Relaxed surfaces of La2Ga4O9 (Pbam)

Miller indices refer to the conventional cell with roughly a = 7.8 Å, b = 8.8 Å, c = 6.0 Å. A slab's termination, or an adsorbate's site, needn't be the most stable one. Unless it was free, the lattice is the bulk crystal's, which may come from another functional.

A (201) slab with NH3 added as an adsorbate (24 Ga, 3 H, 12 La, 1 N and 54 O atoms), relaxed in r2SCAN with the first 28 atoms held:
94
Lattice="8.6924 0 0 0 14.0739 0 0 0 25.1089" pbc="T T F"
O 2.98 6.321 6.636
O 1.369 13.358 6.635
O 4.852 0.873 7.111
O 8.186 7.91 7.111
La 2.617 4.271 7.397
O 0.251 4.451 7.405
La 1.728 11.308 7.398
O 4.095 11.488 7.406
Ga 8.332 6.175 7.538
Ga 4.706 13.212 7.539
Ga 1.663 0.555 7.791
Ga 2.684 7.592 7.791
O 6.638 5.649 8.121
O 6.401 12.686 8.12
O 2.507 2.089 8.191
O 1.839 9.126 8.191
O 4.813 3.483 8.625
O 8.225 10.52 8.625
O 0.101 1.071 8.68
La 7.104 3.378 8.728
O 4.245 8.109 8.68
La 5.935 10.414 8.728
Ga 4.366 1.606 8.778
Ga 8.673 8.643 8.778
O 1.059 6.78 8.882
O 3.288 13.817 8.882
Ga 5.618 6.885 9.008
Ga 7.421 13.922 9.008
O 6.165 1.122 9.591
O 6.869 8.156 9.574
O 2.625 4.412 9.786
O 1.761 11.425 9.796
Ga 1.431 5.68 10.33
O 4.854 5.969 10.446
Ga 2.922 12.722 10.356
O 8.205 12.974 10.388
Ga 4.422 4.077 10.47
Ga 8.637 11.095 10.468
La 1.548 2.194 10.632
O 0.156 4.37 10.632
O 3.908 2.136 10.689
O 0.437 9.157 10.69
La 2.787 9.224 10.672
O 4.187 11.42 10.771
O 6.312 3.69 10.99
O 6.748 10.68 10.965
O 2.162 13.811 11.638
O 2.142 6.737 11.655
O 8.246 1.242 11.927
La 7.133 8.465 11.93
La 5.857 1.518 11.986
Ga 7.605 4.58 11.967
O 4.724 8.271 11.998
Ga 5.562 11.641 11.979
Ga 0.286 13.511 12.029
Ga 3.99 6.432 12.088
O 4.056 4.509 12.391
O 0.295 11.594 12.364
O 7.603 6.283 12.631
O 5.651 13.348 12.58
O 1.786 2.256 12.963
O 2.484 9.239 13.045
Ga 3.011 3.513 13.562
O 7.823 3.67 13.559
Ga 1.275 10.553 13.553
O 5.56 10.805 13.668
Ga 8.593 1.793 13.835
Ga 4.307 8.686 13.901
O 0.387 13.944 13.939
La 2.75 0.087 14.016
O 3.828 6.843 13.983
La 1.376 7.046 14.021
O 8.645 9.294 14.034
O 4.159 2.158 14.184
O 2.392 11.811 14.292
O 1.983 4.774 14.378
O 6.76 1.289 14.479
O 6.178 8.239 14.46
La 6.85 12.976 14.715
La 6.248 5.836 14.761
Ga 7.032 9.763 14.903
Ga 4.035 11.29 15.013
Ga 0.362 4.161 15.063
Ga 5.596 2.39 15.352
O 0.542 2.426 15.493
O 8.468 5.854 15.459
O 3.914 9.575 15.479
O 4.533 13.007 15.45
O 5.727 4.051 15.915
O 7.287 11.152 15.933
H 4.745 0.307 16.658
N 4.986 1.271 16.964
H 4.165 1.707 17.372
H 5.688 1.229 17.695

A (201) slab (24 Ga, 12 La and 54 O atoms), relaxed in r2SCAN with the first 28 atoms held:
90
Lattice="8.6924 0 0 0 14.0739 0 0 0 25.1089" pbc="T T F"
O 2.98 6.321 6.636
O 1.369 13.358 6.635
O 4.852 0.873 7.111
O 8.186 7.91 7.111
La 2.617 4.271 7.397
O 0.251 4.451 7.405
La 1.728 11.308 7.398
O 4.095 11.488 7.406
Ga 8.332 6.175 7.538
Ga 4.706 13.212 7.539
Ga 1.663 0.555 7.791
Ga 2.684 7.592 7.791
O 6.638 5.649 8.121
O 6.401 12.686 8.12
O 2.507 2.089 8.191
O 1.839 9.126 8.191
O 4.813 3.483 8.625
O 8.225 10.52 8.625
O 0.101 1.071 8.68
La 7.104 3.378 8.728
O 4.245 8.109 8.68
La 5.935 10.414 8.728
Ga 4.366 1.606 8.778
Ga 8.673 8.643 8.778
O 1.059 6.78 8.882
O 3.288 13.817 8.882
Ga 5.618 6.885 9.008
Ga 7.421 13.922 9.008
O 6.175 1.128 9.571
O 6.863 8.166 9.571
O 2.596 4.406 9.777
O 1.749 11.444 9.776
Ga 2.935 12.711 10.349
Ga 1.41 5.675 10.35
O 4.865 5.965 10.436
O 8.169 13.002 10.438
Ga 4.408 4.073 10.461
Ga 8.63 11.11 10.462
O 3.916 2.126 10.681
La 1.566 2.184 10.662
O 0.431 9.163 10.681
La 2.78 9.22 10.662
O 0.159 4.364 10.773
O 4.185 11.401 10.774
O 6.3 3.687 10.98
O 6.737 10.726 10.982
O 2.152 6.774 11.623
O 2.193 13.81 11.621
La 5.909 1.455 11.928
La 7.131 8.493 11.929
O 8.313 1.236 11.99
Ga 7.498 4.634 12.011
O 4.726 8.269 11.991
Ga 5.536 11.67 12.013
Ga 3.989 6.434 12.071
Ga 0.357 13.472 12.071
O 3.995 4.531 12.33
O 0.355 11.567 12.329
O 7.639 6.335 12.659
O 5.384 13.372 12.666
O 1.857 2.17 13.041
O 2.494 9.212 13.039
Ga 3.045 3.507 13.544
Ga 1.302 10.545 13.544
O 7.402 3.8 13.697
O 5.637 10.835 13.698
Ga 0.052 1.623 13.885
Ga 4.296 8.663 13.885
La 2.985 0.02 13.979
O 4.382 2.267 14.014
O 3.841 6.818 13.979
La 1.369 7.061 13.985
O 8.66 9.305 14.016
O 0.503 13.852 13.976
O 1.881 4.747 14.224
O 2.46 11.784 14.233
O 6.859 1.256 14.438
O 6.181 8.292 14.441
Ga 5.987 2.778 14.865
La 6.247 5.971 14.905
Ga 7.054 9.815 14.865
La 6.789 13.009 14.908
Ga 0.298 4.204 15.036
Ga 4.044 11.24 15.043
O 0.438 2.491 15.471
O 8.497 5.901 15.483
O 3.903 9.525 15.472
O 4.541 12.935 15.488
O 5.687 4.109 15.961
O 7.353 11.147 15.959

A (201) slab (32 Ga, 16 La and 72 O atoms), relaxed in r2SCAN with the first 44 atoms held:
120
Lattice="8.6924 0 0 0 14.0739 0 0 0 28.3425" pbc="T T F"
La 1.582 2.126 11.921
La 2.764 9.162 11.921
O 3.917 2.085 11.982
O 0.429 9.122 11.982
O 6.262 3.516 12.374
O 6.777 10.553 12.374
O 0 5.226 12.554
O 4.346 12.263 12.554
O 2.431 6.937 12.735
O 1.915 13.974 12.735
O 8.263 1.33 13.127
O 4.775 8.367 13.127
La 5.928 1.29 13.188
La 7.11 8.327 13.188
Ga 4.346 6.423 13.344
Ga 0 13.46 13.344
O 3.7 4.608 13.492
Ga 7.253 4.628 13.462
O 0.646 11.645 13.492
Ga 5.786 11.665 13.462
O 6.262 6.067 14.055
O 6.777 13.104 14.055
O 1.915 2.254 14.287
O 2.431 9.291 14.287
Ga 2.907 3.693 14.88
O 8.046 3.712 14.851
Ga 1.44 10.73 14.88
O 4.992 10.749 14.851
Ga 0 1.897 14.999
Ga 4.346 8.934 14.999
La 1.582 7.031 15.154
O 3.917 6.991 15.215
O 0.429 14.028 15.215
La 2.764 14.068 15.154
O 6.777 1.384 15.607
O 6.262 8.421 15.607
O 4.346 3.095 15.788
O 0 10.132 15.788
O 1.915 4.805 15.969
O 2.431 11.842 15.969
La 5.928 6.195 16.422
O 8.263 6.236 16.361
La 7.11 13.232 16.422
O 4.775 13.273 16.361
O 3.088 6.264 7.945
O 1.258 13.3 7.945
O 4.791 0.798 8.376
O 8.248 7.835 8.376
La 2.624 4.216 8.636
La 1.722 11.253 8.636
O 0.264 4.38 8.658
O 4.083 11.417 8.658
Ga 8.394 6.114 8.856
Ga 4.645 13.15 8.856
Ga 1.594 0.493 9.101
Ga 2.752 7.53 9.101
O 2.462 2.029 9.466
O 6.695 5.598 9.455
O 1.884 9.066 9.466
O 6.344 12.635 9.455
O 0.002 1.091 9.922
O 4.805 3.434 9.85
O 4.344 8.128 9.922
O 8.233 10.471 9.85
Ga 4.317 1.56 10.029
La 7.1 3.311 9.951
Ga 0.029 8.597 10.029
La 5.938 10.348 9.951
O 1.155 6.692 10.155
O 3.192 13.729 10.155
Ga 5.672 6.86 10.295
Ga 7.366 13.897 10.295
O 6.119 1.088 10.841
O 6.919 8.125 10.841
O 2.446 4.302 11.049
O 1.9 11.339 11.049
O 4.852 5.855 11.588
O 8.187 12.892 11.588
Ga 4.342 4.005 11.742
Ga 1.517 5.739 11.715
Ga 0.004 11.042 11.742
Ga 2.829 12.776 11.715
Ga 5.863 2.582 16.627
Ga 8.688 4.316 16.601
Ga 7.176 9.619 16.627
Ga 4.35 11.353 16.601
O 0.506 2.466 16.755
O 3.841 9.503 16.755
O 6.792 4.019 17.293
O 6.246 11.056 17.293
O 2.573 0.196 17.501
O 1.773 7.233 17.501
Ga 1.326 1.461 18.047
Ga 3.02 8.498 18.047
O 5.501 1.629 18.188
O 7.538 8.666 18.188
Ga 8.663 6.761 18.313
Ga 4.375 13.798 18.313
O 8.69 0.193 18.421
La 2.754 5.01 18.392
O 4.348 7.23 18.421
La 1.592 12.047 18.392
O 0.459 4.886 18.492
O 3.887 11.923 18.492
O 2.348 2.723 18.887
O 6.808 6.292 18.876
O 1.998 9.76 18.887
O 6.23 13.329 18.876
Ga 7.099 0.791 19.242
Ga 5.94 7.828 19.242
Ga 4.047 2.207 19.486
Ga 0.299 9.244 19.486
O 4.61 3.941 19.684
La 6.971 4.105 19.707
O 8.429 10.978 19.684
La 6.068 11.142 19.707
O 3.901 0.486 19.966
O 0.445 7.523 19.966
O 7.434 2.057 20.398
O 5.604 9.094 20.398

A (111) slab (24 Ga, 12 La and 54 O atoms), relaxed in r2SCAN with the first 36 atoms held:
90
Lattice="9.7221 0 0 3.5505 9.8727 0 0 0 29.1724" pbc="T T F"
O 6.588 0.278 12.235
O 9.48 7.223 12.268
La 7.11 7.53 12.402
La 1.683 1.118 12.649
O 9.035 1.425 12.783
O 11.927 8.37 12.816
O 4.103 1.834 13.11
Ga 3.53 7.195 13.325
O 5.291 4.571 13.429
Ga 3.53 3.782 13.531
Ga 10.166 8.719 13.531
O 1.625 3.195 13.717
La 10.196 5.379 13.902
O 2.843 5.66 14.085
O 8.261 8.887 14.124
O 7.776 6.158 14.247
Ga 8.348 1.635 14.482
O 7.482 3.214 14.586
O 4.396 8.151 14.586
Ga 6.616 4.793 14.69
O 7.189 0.27 14.926
O 10.254 7.415 15.048
O 2.399 0.769 15.088
La 4.769 1.049 15.27
O 3.618 3.234 15.455
Ga 1.712 2.646 15.641
Ga 8.349 7.582 15.641
O 9.674 1.857 15.743
Ga 5.263 9.107 15.847
O 10.861 4.594 16.063
O 5.929 5.004 16.39
O 6.588 7.931 16.356
La 3.559 5.311 16.523
La 11.405 8.771 16.77
O 8.377 6.15 16.938
O 9.035 9.078 16.904
O 4.241 0.986 8.608
La 4.647 3.139 8.648
O 5.04 9.627 8.622
O 2.81 4.312 8.906
O 5.615 5.336 9.087
O 8.982 6.195 9.217
Ga 6.789 9.604 9.395
Ga 7.242 6.05 9.561
La 4.15 7.368 9.648
Ga 0.457 0.779 9.694
O 8.358 1.018 9.943
O 6.627 7.788 9.86
O 11.523 7.791 10.153
O 1.088 2.315 10.543
Ga 1.993 3.978 10.47
Ga 10.112 6.655 10.597
O 5.813 2.793 10.835
O 4.025 9.363 11.086
O 3.611 0.129 11.212
La 8.281 2.969 11.281
O 10.377 4.902 11.298
O 7.125 5.248 11.327
Ga 11.758 9.407 11.262
O 3.489 4.086 11.592
Ga 5.292 4.74 11.569
Ga 5.082 1.24 11.681
O 4.679 6.688 11.844
O 4.114 9.613 17.329
Ga 9.882 5.189 17.491
Ga 9.672 1.689 17.604
O 1.753 2.342 17.58
O 7.84 1.181 17.845
O 4.588 1.526 17.874
La 6.683 3.459 17.892
Ga 6.757 6.895 17.91
O 11.353 6.299 17.96
O 4.767 6.938 18.087
O 9.152 3.635 18.337
O 4.154 4.114 18.63
Ga 8.403 9.646 18.576
Ga 3.25 2.45 18.702
O 6.992 8.51 19.02
O 6.607 5.41 19.229
O 11.888 8.513 19.312
Ga 4.785 5.649 19.478
La 4.643 8.933 19.524
Ga 7.722 0.378 19.611
Ga 11.726 6.697 19.778
O 5.982 0.233 19.955
O 9.349 1.093 20.086
O 2.432 2.117 20.267
La 10.318 3.29 20.524
O 10.723 5.442 20.564
O 3.753 6.674 20.551

A (021) slab (24 Ga, 12 La and 54 O atoms), relaxed in r2SCAN with the first 34 atoms held:
90
Lattice="7.7461 0 0 0 14.6161 0 0 0 28.3535" pbc="T T F"
O 6.495 0.191 12.085
O 5.124 7.499 12.085
O 1.251 0.701 12.775
O 2.622 8.009 12.775
Ga 6.659 4.536 13.019
Ga 4.96 11.844 13.019
O 6.956 2.719 13.131
O 4.664 10.027 13.131
Ga 3.873 6.545 13.324
Ga 0 13.853 13.324
O 3.083 3.025 13.545
O 0.791 10.333 13.545
La 5.051 1.387 13.701
O 4.996 5.008 13.657
La 6.568 8.695 13.701
O 6.624 12.316 13.657
O 0 5.393 14.177
O 3.873 12.701 14.177
La 1.178 2.09 14.652
O 2.751 5.777 14.696
La 2.695 9.398 14.652
O 1.122 13.085 14.696
O 6.956 0.452 14.808
O 4.664 7.76 14.808
Ga 3.873 4.24 15.029
Ga 0 11.548 15.029
O 3.083 0.758 15.223
O 0.791 8.066 15.223
Ga 1.087 6.249 15.334
Ga 2.786 13.557 15.334
O 5.124 2.776 15.579
O 6.495 10.084 15.579
O 2.622 3.286 16.269
O 1.251 10.594 16.269
O 0.902 5.154 9.193
O 2.971 12.462 9.193
O 5.778 3.836 9.338
O 5.841 11.144 9.338
O 4.812 0.343 9.485
O 6.807 7.651 9.485
Ga 5.322 2.081 9.87
Ga 7.669 3.8 9.904
Ga 6.297 9.389 9.87
Ga 3.95 11.108 9.904
O 7.227 1.828 9.98
O 4.392 9.136 9.98
La 5.175 6.078 10.097
La 6.444 13.386 10.097
La 1.008 6.706 10.656
La 2.865 14.014 10.656
O 1.235 3.141 11.216
O 2.638 10.449 11.216
O 4.194 2.307 11.304
O 6.988 5.209 11.336
O 7.425 9.615 11.304
O 4.631 12.517 11.336
O 3.188 5.446 11.462
O 0.685 12.754 11.462
Ga 0.048 1.682 11.755
Ga 2.943 3.612 11.802
Ga 3.825 8.99 11.755
Ga 0.93 10.92 11.802
Ga 3.921 1.795 16.599
Ga 4.803 7.173 16.552
Ga 7.698 9.103 16.599
Ga 6.816 14.481 16.552
O 4.558 5.339 16.891
O 7.061 12.647 16.891
O 0.321 1.17 17.05
O 0.758 5.576 17.018
O 3.552 8.478 17.05
O 3.115 12.884 17.018
O 5.108 0.336 17.137
O 6.511 7.644 17.137
La 6.738 4.079 17.698
La 4.881 11.387 17.698
La 2.571 4.707 18.257
La 1.302 12.015 18.257
O 3.354 1.649 18.374
Ga 0.077 6.985 18.45
O 0.519 8.957 18.374
Ga 3.796 14.293 18.45
Ga 1.449 1.396 18.483
Ga 2.424 8.704 18.483
O 0.939 3.134 18.869
O 2.934 10.442 18.869
O 1.968 6.949 19.015
O 1.905 14.257 19.015
O 6.844 5.631 19.16
O 4.775 12.939 19.16

A (010) slab (16 Ga, 8 La and 36 O atoms), relaxed in r2SCAN with the first 36 atoms held:
60
Lattice="5.8752 0 0 0 7.7461 0 0 0 34.2072" pbc="T T F"
La 0 5.051 12.166
O 1.41 6.956 12.5
O 4.465 6.956 12.5
O 1.41 3.083 13.015
O 4.465 3.083 13.015
La 0 1.178 13.349
Ga 2.938 6.659 13.491
O 2.938 4.996 14.284
O 0 5.124 14.502
O 2.938 0 14.93
Ga 1.504 3.873 14.93
Ga 4.371 3.873 14.93
O 0 2.622 15.359
O 2.938 2.751 15.577
Ga 2.938 1.087 16.37
La 0 6.568 16.512
O 1.41 4.664 16.846
O 4.465 4.664 16.846
O 1.41 0.791 17.361
O 4.465 0.791 17.361
La 0 2.695 17.695
Ga 2.938 4.96 17.837
O 2.938 6.624 18.63
O 0 6.495 18.848
Ga 1.504 0 19.277
Ga 4.371 0 19.277
O 2.938 3.873 19.277
O 0 1.251 19.706
O 2.938 1.122 19.923
Ga 2.938 2.786 20.716
La 0 5.051 20.859
O 1.41 6.956 21.192
O 4.465 6.956 21.192
O 1.41 3.083 21.707
O 4.465 3.083 21.707
La 0 1.178 22.041
La 0 5.995 7.859
O 1.531 4.684 8.282
O 4.344 4.684 8.282
Ga 2.938 5.066 9.339
O 2.938 6.996 9.709
O 0 6.648 10.092
Ga 1.493 0.061 10.732
Ga 4.382 0.061 10.732
O 0 1.24 11.01
O 2.938 4.526 11.072
O 2.938 1.296 11.169
Ga 2.938 2.959 11.999
Ga 2.938 6.832 22.208
O 2.938 5.169 23.038
O 2.938 0.653 23.135
O 0 5.113 23.197
Ga 1.493 3.934 23.475
Ga 4.382 3.934 23.475
O 0 2.775 24.115
O 2.938 3.123 24.498
Ga 2.938 1.193 24.868
O 1.531 0.811 25.925
O 4.344 0.811 25.925
La 0 2.122 26.348

A (201) slab (48 Ga, 24 La and 108 O atoms), relaxed in r2SCAN with the first 60 atoms held:
180
Lattice="8.6924 0 0 0 14.0739 0 0 0 34.8098" pbc="T T F"
O 1.915 2.254 14.287
O 2.431 9.291 14.287
Ga 2.907 3.693 14.88
O 8.046 3.712 14.851
Ga 1.44 10.73 14.88
O 4.992 10.749 14.851
Ga 0 1.897 14.999
Ga 4.346 8.934 14.999
La 1.582 7.031 15.154
O 3.917 6.991 15.215
O 0.429 14.028 15.215
La 2.764 14.068 15.154
O 6.777 1.384 15.607
O 6.262 8.421 15.607
O 4.346 3.095 15.788
O 0 10.132 15.788
O 1.915 4.805 15.969
O 2.431 11.842 15.969
La 5.928 6.195 16.422
O 8.263 6.236 16.361
La 7.11 13.232 16.422
O 4.775 13.273 16.361
Ga 0 4.292 16.577
Ga 4.346 11.329 16.577
O 0.646 2.477 16.725
Ga 5.786 2.496 16.696
O 3.7 9.514 16.725
Ga 7.253 9.533 16.696
O 6.777 3.935 17.289
O 6.262 10.972 17.289
O 2.431 0.123 17.521
O 1.915 7.16 17.521
Ga 1.44 1.561 18.114
O 4.992 1.581 18.085
Ga 2.907 8.598 18.114
O 8.046 8.618 18.085
Ga 0 6.803 18.233
Ga 4.346 13.84 18.233
O 0.429 4.859 18.449
La 2.764 4.899 18.388
La 1.582 11.936 18.388
O 3.917 11.896 18.449
O 6.777 6.289 18.841
O 6.262 13.326 18.841
O 0 0.963 19.022
O 4.346 8 19.022
O 2.431 2.673 19.202
O 1.915 9.71 19.202
O 4.775 4.104 19.594
O 8.263 11.141 19.594
La 7.11 4.064 19.655
La 5.928 11.101 19.655
Ga 4.346 2.16 19.811
Ga 0 9.197 19.811
Ga 7.253 0.365 19.929
Ga 5.786 7.402 19.929
O 3.7 0.345 19.959
O 0.646 7.382 19.959
O 6.262 1.803 20.522
O 6.777 8.84 20.522
O 3.008 6.356 7.895
O 1.338 13.393 7.895
O 4.794 0.935 8.388
O 0.196 4.558 8.36
O 8.244 7.972 8.388
O 4.15 11.595 8.36
Ga 8.391 6.254 8.809
Ga 4.647 13.291 8.809
La 2.439 4.488 8.93
La 1.908 11.525 8.93
Ga 1.656 0.639 9.004
Ga 2.691 7.676 9.004
O 2.53 2.167 9.442
O 1.816 9.204 9.442
O 6.812 5.715 9.628
O 6.227 12.751 9.628
O 0.055 1.146 9.859
La 7.354 3.413 9.919
O 4.863 3.644 9.904
O 4.292 8.183 9.859
La 5.685 10.45 9.919
O 8.176 10.681 9.904
Ga 4.426 1.804 9.975
Ga 8.612 8.841 9.975
O 1.295 6.64 10.13
O 3.051 13.677 10.13
Ga 5.64 6.947 10.309
Ga 7.399 13.984 10.309
O 6.227 1.257 10.818
O 6.812 8.294 10.818
O 0.984 4.127 11.193
O 3.362 11.164 11.193
O 4.726 5.91 11.536
O 8.313 12.947 11.536
Ga 4.699 4.017 11.812
Ga 1.184 5.838 11.829
Ga 8.339 11.054 11.812
Ga 3.162 12.875 11.829
La 1.602 1.986 11.933
O 4.001 2.171 11.889
La 2.744 9.023 11.933
O 0.345 9.208 11.889
O 6.524 3.665 12.295
O 6.515 10.702 12.295
O 2.401 6.787 12.833
O 1.945 13.824 12.833
O 8.497 6.159 13.016
O 4.542 13.196 13.016
O 8.271 1.286 13.144
O 4.768 8.323 13.144
La 5.945 1.246 13.195
La 7.093 8.283 13.195
O 3.682 4.5 13.384
Ga 4.271 6.376 13.367
O 0.664 11.537 13.384
Ga 0.075 13.413 13.367
Ga 7.347 4.777 13.521
Ga 5.692 11.813 13.521
O 6.088 5.995 14.073
O 6.951 13.032 14.073
O 2.605 5.1 20.737
O 1.741 12.137 20.737
Ga 1.345 6.318 21.289
Ga 3.001 13.355 21.289
Ga 4.422 4.719 21.443
O 5.01 6.595 21.426
Ga 8.617 11.756 21.443
O 8.029 13.632 21.426
La 1.599 2.811 21.615
La 2.747 9.848 21.615
O 3.925 2.772 21.666
O 0.422 9.809 21.666
O 0.195 4.935 21.793
O 4.151 11.972 21.793
O 6.292 4.308 21.977
O 6.747 11.345 21.977
O 2.177 0.393 22.514
O 2.169 7.43 22.514
O 8.347 1.887 22.921
La 5.949 2.071 22.877
O 4.691 8.924 22.921
La 7.09 9.108 22.877
Ga 0.353 0.041 22.998
Ga 7.509 5.256 22.981
Ga 3.993 7.077 22.998
Ga 5.53 12.293 22.981
O 3.967 5.185 23.273
O 0.38 12.222 23.273
O 7.708 6.968 23.616
O 5.33 14.005 23.616
O 1.88 2.8 23.992
O 2.466 9.837 23.992
Ga 3.053 4.148 24.501
Ga 1.293 11.185 24.501
O 7.397 4.454 24.679
O 5.641 11.491 24.679
Ga 0.08 2.254 24.835
Ga 4.266 9.29 24.835
O 0.516 0.414 24.905
La 3.008 0.645 24.891
O 3.83 7.451 24.905
La 1.339 7.682 24.891
O 4.401 2.912 24.951
O 8.638 9.949 24.951
O 1.881 5.38 25.182
O 2.466 12.417 25.182
O 6.877 1.891 25.368
O 6.162 8.928 25.368
Ga 6.002 3.418 25.806
Ga 7.037 10.455 25.806
La 6.254 6.607 25.88
La 6.785 13.644 25.88
Ga 0.301 4.84 26.001
Ga 4.045 11.877 26.001
O 0.448 3.123 26.422
O 3.898 10.16 26.422
O 8.496 6.537 26.45
O 4.542 13.573 26.45
O 5.685 4.739 26.915
O 7.354 11.776 26.915

A (021) slab (40 Ga, 20 La and 90 O atoms), relaxed in r2SCAN with the first 58 atoms held:
150
Lattice="7.7461 0 0 0 14.6161 0 0 0 35.3417" pbc="T T F"
La 1.178 2.09 14.652
O 2.751 5.777 14.696
La 2.695 9.398 14.652
O 1.122 13.085 14.696
O 6.956 0.452 14.808
O 4.664 7.76 14.808
Ga 3.873 4.24 15.029
Ga 0 11.548 15.029
O 3.083 0.758 15.223
O 0.791 8.066 15.223
Ga 1.087 6.249 15.334
Ga 2.786 13.557 15.334
O 5.124 2.776 15.579
O 6.495 10.084 15.579
O 2.622 3.286 16.269
O 1.251 10.594 16.269
Ga 4.96 7.121 16.514
Ga 6.659 14.429 16.514
O 4.664 5.304 16.625
O 6.956 12.612 16.625
Ga 3.873 1.822 16.818
Ga 0 9.13 16.818
O 0.791 5.61 17.039
O 3.083 12.918 17.039
O 4.996 0.285 17.151
La 6.568 3.972 17.196
O 6.624 7.593 17.151
La 5.051 11.28 17.196
O 0 0.669 17.671
O 3.873 7.977 17.671
La 2.695 4.675 18.146
La 1.178 11.983 18.146
O 2.751 1.054 18.19
O 1.122 8.362 18.19
O 4.664 3.036 18.302
O 6.956 10.345 18.302
Ga 0 6.825 18.524
Ga 3.873 14.133 18.524
O 0.791 3.343 18.717
O 3.083 10.651 18.717
Ga 1.087 1.525 18.828
Ga 2.786 8.833 18.828
O 6.495 5.361 19.073
O 5.124 12.669 19.073
O 1.251 5.871 19.763
O 2.622 13.179 19.763
Ga 4.96 2.398 20.008
Ga 6.659 9.706 20.008
O 4.664 0.58 20.119
O 6.956 7.888 20.119
Ga 0 4.407 20.312
Ga 3.873 11.715 20.312
O 0.791 0.887 20.534
O 3.083 8.195 20.534
O 6.624 2.87 20.645
O 4.996 10.178 20.645
La 5.051 6.556 20.69
La 6.568 13.864 20.69
O 0.711 5.04 9.144
O 3.162 12.348 9.144
O 4.73 0.327 9.481
O 6.889 7.635 9.481
O 5.905 3.717 9.609
O 5.714 11.025 9.609
Ga 0.06 3.501 9.739
Ga 3.813 10.809 9.739
O 7.296 1.593 9.908
O 4.323 8.901 9.908
Ga 5.358 1.962 9.968
Ga 6.261 9.27 9.968
La 5.422 5.985 10.28
La 6.197 13.293 10.28
La 1.195 6.649 10.568
La 2.678 13.957 10.568
O 1.309 2.988 11.096
O 2.564 10.296 11.096
O 3.221 5.317 11.191
O 0.652 12.625 11.191
O 4.206 2.232 11.392
O 7.413 9.541 11.392
Ga 0.103 1.595 11.73
Ga 3.77 8.903 11.73
Ga 2.961 3.584 11.757
O 7.267 5.672 11.797
Ga 0.912 10.892 11.757
O 4.352 12.98 11.797
O 6.551 0.175 12.115
O 5.068 7.483 12.115
O 1.326 0.536 12.692
O 2.547 7.844 12.692
O 6.976 2.761 12.966
O 4.644 10.069 12.966
Ga 6.778 4.61 13.22
Ga 4.841 11.918 13.22
Ga 3.923 6.589 13.409
Ga 7.696 13.897 13.409
La 4.955 1.44 13.603
O 2.976 3.145 13.568
O 4.996 4.999 13.593
La 6.664 8.748 13.603
O 0.898 10.453 13.568
O 6.623 12.307 13.593
O 0.012 4.811 14.727
O 3.861 12.119 14.727
O 3.885 3.835 20.615
O 7.734 11.143 20.615
O 1.123 3.648 21.749
La 1.082 7.206 21.739
O 2.75 10.956 21.749
La 2.791 14.514 21.739
O 6.849 5.501 21.773
O 4.771 12.809 21.773
Ga 0.05 2.058 21.933
Ga 3.823 9.366 21.933
Ga 2.905 4.036 22.121
Ga 0.968 11.344 22.121
O 3.102 5.886 22.376
O 0.771 13.194 22.376
O 6.42 0.802 22.649
O 5.199 8.11 22.649
O 1.195 1.164 23.226
O 2.678 8.472 23.226
O 3.394 2.975 23.544
O 0.479 10.283 23.544
Ga 6.834 5.063 23.585
Ga 3.976 7.052 23.611
Ga 4.785 12.371 23.585
Ga 7.643 14.36 23.611
O 0.333 6.414 23.949
O 3.54 13.722 23.949
O 7.094 3.329 24.151
O 5.182 5.658 24.246
O 4.525 10.637 24.151
O 6.437 12.966 24.246
La 5.068 1.998 24.773
La 6.551 9.306 24.773
La 1.549 2.662 25.061
La 2.324 9.97 25.061
Ga 1.485 6.685 25.374
O 3.423 7.053 25.434
Ga 2.388 13.993 25.374
O 0.45 14.361 25.434
Ga 3.933 5.146 25.603
Ga 7.686 12.454 25.603
O 2.032 4.93 25.733
O 1.841 12.238 25.733
O 3.016 1.011 25.861
O 0.857 8.319 25.861
O 4.584 3.606 26.198
O 7.035 10.914 26.198

A (101) slab (24 Ga, 12 La and 54 O atoms), relaxed in r2SCAN with the first 36 atoms held:
90
Lattice="8.6924 0 0 0 9.7221 0 0 0 29.6274" pbc="T T F"
O 1.915 6.879 12.042
O 3.917 9.19 12.059
Ga 0 6.192 12.445
Ga 4.346 1.373 12.501
O 6.262 0.687 12.904
La 5.928 8.039 12.932
O 8.263 8.097 12.888
Ga 1.44 3.106 12.986
O 4.992 3.134 12.965
O 6.777 5.619 12.998
O 0 2.24 13.643
O 3.7 1.346 14.322
Ga 7.253 1.374 14.3
O 1.915 8.583 14.289
O 2.431 3.793 14.383
O 0.429 6.105 14.399
La 2.764 6.163 14.355
Ga 4.346 3.106 14.786
Ga 0 8.01 14.842
O 4.775 5.012 15.228
O 6.777 7.323 15.245
Ga 2.907 0.02 15.327
O 8.046 0.048 15.306
O 6.262 2.533 15.338
La 7.11 4.953 15.272
O 4.346 8.876 15.984
O 2.431 5.497 16.63
Ga 5.786 8.01 16.641
O 1.915 0.707 16.723
O 3.917 3.019 16.74
La 1.582 3.077 16.696
O 0.646 7.982 16.662
Ga 0 0.021 17.126
Ga 4.346 4.924 17.182
O 8.263 1.926 17.569
O 6.262 4.237 17.585
O 3.951 8.581 7.266
O 6.609 6.821 7.897
O 0.812 7.846 7.96
O 6.299 2.248 8.13
La 6.276 4.36 8.075
O 8.492 4.874 8.346
Ga 5.299 7.955 8.296
Ga 2.488 8.261 8.314
Ga 8.316 6.722 8.673
O 3.724 7.342 9.541
La 2.613 2.401 9.607
O 2.433 9.671 9.611
O 5.909 8.995 9.714
O 0.388 2.606 9.924
O 2.393 4.723 9.86
La 6.921 1.619 10.118
Ga 0.433 4.51 10.127
Ga 4.188 9.388 10.259
O 6.202 3.982 10.351
O 8.37 6.319 10.5
O 4.581 1.521 10.576
Ga 3.058 6.136 10.821
O 2.394 1.898 11.946
O 0.633 4.45 12.022
Ga 5.641 4.573 11.99
O 4.398 5.96 12.06
La 1.491 9.26 12.1
La 5.837 1.856 17.528
O 0.052 5.157 17.567
Ga 1.295 6.543 17.637
O 4.98 6.666 17.605
O 6.74 9.218 17.682
Ga 7.404 4.98 18.806
O 4.024 4.797 19.127
O 0.235 9.595 19.052
O 1.856 7.134 19.276
Ga 8.534 1.729 19.369
Ga 4.78 6.606 19.5
La 2.575 9.497 19.51
O 4.734 8.51 19.704
O 6.739 6.393 19.768
O 1.562 2.121 19.913
O 6.779 1.445 20.017
La 6.96 8.715 20.021
O 8.071 3.774 20.087
Ga 3.97 4.394 20.954
Ga 6.835 2.855 21.314
Ga 0.953 3.161 21.332
O 4.146 6.242 21.282
O 1.953 8.868 21.498
La 1.929 6.756 21.553
O 5.158 3.27 21.667
O 2.262 4.295 21.73
O 8.297 2.535 22.361
